Relaxed point defects in CaTiB2O6 (R-3)

Each is one defect in a periodic cell, named by the atoms that it adds and removes. Nearby atoms may have rearranged, and its site needn't be the most stable one. Unless it was free, the lattice is the bulk crystal's, which may come from another functional.

One O vacancy (B26Ca13O77Ti13), relaxed in r2SCAN:
129
Lattice="9.6324 -2.7806 5.2011 -7.2243 -6.9516 5.2011 2.4081 -9.7322 -5.2011" pbc="T T T"
Ti 0 -11.118 -2.592
Ti 4.829 -11.119 -2.606
Ti 2.411 -6.944 -2.592
B -0.042 -13.899 -1.46
O 4.303 -12.612 -1.453
O 6.409 -10.815 -1.459
O -1.056 -9.93 -1.457
B 2.419 -9.728 -1.482
B 7.251 -9.73 -1.48
O 1.905 -8.453 -1.456
O 1.353 -5.761 -1.453
B -0.01 -5.571 -1.476
O -0.523 -12.612 -1.43
O 1.563 -10.804 -1.448
O 3.779 -9.922 -1.448
O 3.964 -6.634 -1.436
Ca -4.785 -16.617 -0.003
Ca -2.481 -12.599 -0.033
Ca 2.393 -12.509 -0.011
Ca 7.25 -12.521 -0.002
Ca 0.007 -8.347 -0.001
Ca 4.835 -8.339 0.01
Ca 2.416 -4.186 0.013
B 2.396 -15.27 1.44
O 1.038 -15.076 1.446
O 3.248 -14.193 1.434
O -1.372 -10.947 1.42
O 3.46 -10.933 1.448
O 8.286 -10.923 1.441
O 5.673 -10.059 1.445
O 10.507 -10.057 1.414
O -3.971 -10.036 1.441
O 0.842 -10.047 1.446
O -1.893 -8.226 1.438
O 2.916 -8.219 1.443
O 1.057 -6.732 1.441
O -1.564 -5.864 1.438
O 3.462 -2.573 1.45
O 0.85 -1.675 1.436
O -1.882 -16.559 1.456
B -2.391 -15.286 1.502
O -3.749 -15.085 1.463
O 5.856 -15.107 1.463
O -1.554 -14.199 1.476
O 8.071 -14.222 1.452
O -4.305 -12.395 1.452
O 0.516 -12.397 1.463
O 5.331 -12.415 1.454
O 10.152 -12.404 1.453
B -0.01 -11.128 1.47
B 4.821 -11.141 1.479
B 9.645 -11.127 1.471
O 7.722 -8.23 1.458
B -2.407 -6.951 1.48
B 7.224 -6.951 1.501
B 2.415 -6.94 1.486
O 5.866 -6.744 1.485
O 3.273 -5.864 1.479
O 0.513 -4.036 1.46
O 5.336 -4.036 1.466
B 0.003 -2.76 1.478
O -1.36 -2.577 1.461
Ti 0.008 -13.888 2.614
Ti 4.795 -13.929 2.604
Ti 7.223 -9.751 2.602
Ti -2.401 -9.743 2.581
Ti 2.414 -9.733 2.589
Ti -0.013 -5.551 2.593
Ti 4.833 -5.527 2.618
B 4.566 -16.799 3.578
O 5.906 -17.105 3.72
O 1.397 -16.863 3.746
O 4.234 -15.465 3.706
B -2.404 -12.509 3.731
B 2.418 -12.506 3.734
B 7.213 -12.537 3.722
O 6.701 -11.259 3.741
O -2.914 -11.234 3.749
O -5.639 -9.471 3.743
O -0.839 -9.434 3.726
O 3.972 -9.399 3.724
O 8.786 -9.442 3.743
O -3.44 -8.553 3.749
O 1.363 -8.538 3.745
B -4.801 -8.383 3.718
B 0.002 -8.347 3.699
B 4.836 -8.331 3.723
O -5.333 -7.118 3.747
O -0.515 -7.074 3.715
B 2.396 -4.16 3.727
O -0.487 -15.41 3.762
O 1.557 -13.576 3.767
O 6.371 -13.625 3.757
O -1.045 -12.708 3.779
O 3.775 -12.721 3.769
O 1.919 -11.225 3.763
O 6.192 -8.551 3.765
O 9.106 -7.079 3.764
O 4.356 -7.044 3.784
O -3.34 -5.215 3.805
O 1.54 -5.234 3.757
O 6.386 -5.141 3.772
O -1.094 -4.394 3.756
O 3.756 -4.361 3.769
O 8.641 -4.365 3.783
B 7.293 -4.107 3.753
O 6.87 -2.794 3.815
Ca 2.395 -15.273 5.217
Ca 0.013 -11.103 5.218
Ca 4.816 -11.099 5.198
Ca 2.422 -6.953 5.181
Ca -2.396 -6.946 5.189
Ca 7.196 -6.918 5.212
O 2.913 -11.04 6.643
O 3.307 -8.703 6.558
O -1.548 -8.635 6.608
O 0.486 -6.815 6.551
B 4.818 -13.899 6.682
O 3.456 -13.717 6.658
O 0.853 -12.826 6.671
B 2.433 -9.755 6.666
B -2.393 -9.703 6.669
O 1.085 -9.515 6.706
O 5.866 -9.545 6.674
O 5.313 -6.841 6.708
B 4.808 -5.564 6.704
Ti 2.419 -12.531 7.816
Ti 4.769 -8.374 7.806
Ti 0.057 -8.265 7.796
